Relaxed crystal structures

NaLa2IrO6 (P21/c), relaxed in PBE:
{"group": "P2_1/c", "cell": {"a": 5.631, "b": 6.011, "c": 9.823, "beta": 124.36}, "sites": [["Na", "2a", 0, 0, 0], ["La", "4e", 0.2291, 0.0686, 0.7468], ["Ir", "2d", 0.5, 0, 0.5], ["O", "4e", 0.1575, 0.1738, 0.4494], ["O", "4e", 0.2716, 0.7216, 0.4357], ["O", "4e", 0.3808, 0.0457, 0.2683]]}

Ca5Ir3O12 (P-62m), relaxed in PBE:
{"group": "P-62m", "cell": {"a": 9.458, "c": 3.232}, "sites": [["Ca", "2d", "1/3", "2/3", 0.5], ["Ca", "3g", 0.7133, 0, 0.5], ["Ir", "3f", 0.3311, 0, 0], ["O", "3g", 0.1998, 0, 0.5], ["O", "3g", 0.4585, 0, 0.5], ["O", "6j", 0.4451, 0.2414, 0]]}

Na3Ca2Ir3O12 (P-62m), relaxed in PBE:
{"group": "P-62m", "cell": {"a": 9.588, "c": 3.186}, "sites": [["Ca", "2d", "1/3", "2/3", 0.5], ["Na", "3g", 0.7181, 0, 0.5], ["Ir", "3f", 0.3374, 0, 0], ["O", "3g", 0.2099, 0, 0.5], ["O", "3g", 0.4661, 0, 0.5], ["O", "6j", 0.4525, 0.2271, 0]]}

Li2IrO3 (C2/m), relaxed in PBE:
{"group": "C2/m", "cell": {"a": 5.347, "b": 8.495, "c": 5.224, "beta": 110.71}, "sites": [["Ir", "4g", 0, 0.1553, 0], ["Li", "2b", 0, 0.5, 0], ["Li", "2c", 0, 0, 0.5], ["Li", "4h", 0, 0.6625, 0.5], ["O", "4i", 0.2574, 0, 0.2618], ["O", "8j", 0.2437, 0.3253, 0.2189]]}

CsIr2O6 (Fd-3m), relaxed in PBE:
{"group": "Fd-3m", "origin": 2, "cell": {"a": 10.222}, "sites": [["Cs", "8b", 0.375, 0.375, 0.375], ["Ir", "16c", 0, 0, 0], ["O", "48f", 0.3176, 0.125, 0.125]]}

KIr2O6 (Fd-3m), relaxed in PBE:
{"group": "Fd-3m", "origin": 2, "cell": {"a": 10.135}, "sites": [["K", "8b", 0.375, 0.375, 0.375], ["Ir", "16c", 0, 0, 0], ["O", "48f", 0.3212, 0.125, 0.125]]}

PbIrO3 (Fd-3m), relaxed in PBE:
{"group": "Fd-3m", "origin": 2, "cell": {"a": 10.358}, "sites": [["Pb", "16d", 0.5, 0.5, 0.5], ["Ir", "16c", 0, 0, 0], ["O", "48f", 0.3245, 0.125, 0.125]]}

KIrO3 (Fd-3m), relaxed in PBE:
{"group": "Fd-3m", "origin": 2, "cell": {"a": 10.403}, "sites": [["K", "16d", 0.5, 0.5, 0.5], ["Ir", "16c", 0, 0, 0], ["O", "48f", 0.3183, 0.125, 0.125]]}

CaIr2O6 (P-31m), relaxed in PBE:
{"group": "P-31m", "cell": {"a": 5.261, "c": 4.974}, "sites": [["Ca", "1a", 0, 0, 0], ["Ir", "2d", "1/3", "2/3", 0.5], ["O", "6k", 0.366, 0, 0.2893]]}

Ca3Nd2Ir3O12 (P-62m), relaxed in PBE:
{"group": "P-62m", "cell": {"a": 9.485, "c": 3.298}, "sites": [["Nd", "2d", "1/3", "2/3", 0.5], ["Ca", "3g", 0.7213, 0, 0.5], ["Ir", "3f", 0.3316, 0, 0], ["O", "3g", 0.2012, 0, 0.5], ["O", "3g", 0.4606, 0, 0.5], ["O", "6j", 0.4489, 0.2475, 0]]}

NaIrO3 (Cmcm), relaxed in PBE:
{"group": "Cmcm", "cell": {"a": 3.102, "b": 10.412, "c": 7.22}, "sites": [["Na", "4c", 0, 0.2526, 0.25], ["Ir", "4a", 0, 0, 0], ["O", "4c", 0, 0.9282, 0.25], ["O", "8f", 0, 0.6127, 0.0566]]}

LiSr2IrO6 (I4/m), relaxed in PBE:
{"group": "I4/m", "cell": {"a": 5.543, "c": 8.107}, "sites": [["Sr", "4d", 0, 0.5, 0.25], ["Li", "2b", 0, 0, 0.5], ["Ir", "2a", 0, 0, 0], ["O", "4e", 0, 0, 0.2376], ["O", "8h", 0.1989, 0.2803, 0]]}

Li3IrO4 (P2/c), relaxed in PBE:
{"group": "P2/c", "cell": {"a": 5.137, "b": 5.97, "c": 5.206, "beta": 110.48}, "sites": [["Ir", "2e", 0, 0.1385, 0.25], ["Li", "2e", 0, 0.6121, 0.25], ["Li", "2f", 0.5, 0.858, 0.25], ["Li", "2f", 0.5, 0.4088, 0.25], ["O", "4g", 0.2211, 0.1077, 0.0038], ["O", "4g", 0.2452, 0.3625, 0.4814]]}

KIrO3 (Cmcm), relaxed in PBE:
{"group": "Cmcm", "cell": {"a": 3.149, "b": 11.579, "c": 7.355}, "sites": [["K", "4c", 0, 0.2518, 0.25], ["Ir", "4a", 0, 0, 0], ["O", "4c", 0, 0.9448, 0.25], ["O", "8f", 0, 0.602, 0.0479]]}

SrIr2O6 (P21/m), relaxed in PBE:
{"group": "P2_1/m", "cell": {"a": 6.171, "b": 7.281, "c": 5.707, "beta": 106.11}, "sites": [["Sr", "2e", 0.1413, 0.25, 0.5038], ["Ir", "2a", 0, 0, 0], ["Ir", "2b", 0.5, 0, 0], ["O", "2e", 0.9662, 0.25, 0.872], ["O", "2e", 0.4737, 0.25, 0.878], ["O", "4f", 0.3034, 0.0586, 0.2088], ["O", "4f", 0.8086, 0.0462, 0.2258]]}
